Relaxed crystal structures

YbSbN2 (R-3m), relaxed in PBE:
{"group": "R-3m", "cell": {"a": 3.448, "c": 17.11}, "sites": [["Yb", "3a", 0, 0, 0], ["Sb", "3b", 0, 0, 0.5], ["N", "6c", 0, 0, 0.2549]]}
